Relaxed point defects in BaAcAl6 (Pmma)

Each is one defect in a periodic cell, named by the atoms that it adds and removes. Nearby atoms may have rearranged, and its site needn't be the most stable one. Unless it was free, the lattice is the bulk crystal's, which may come from another functional.

One interstitial H atom (Ac2Al12Ba2H), relaxed in r2SCAN with the lattice free:
17
Lattice="4.6113 0 0 0 4.5876 0.003 0 0.0125 18.9973" pbc="T T T"
Al 3.478 2.423 0.657
H 3.478 4.124 0.708
Ba 1.172 0.017 2.044
Al 3.478 2.26 3.407
Al 1.172 2.298 4.835
Al 3.478 4.559 4.848
Al 1.172 4.587 6.299
Ac 3.478 2.286 7.495
Al 1.172 4.577 8.891
Al 3.478 4.581 10.122
Ac 1.172 2.285 11.508
Al 3.478 4.579 12.717
Al 3.478 2.285 14.18
Al 1.172 4.579 14.162
Al 1.172 2.283 15.619
Ba 3.478 4.593 16.936
Al 1.172 2.231 18.31
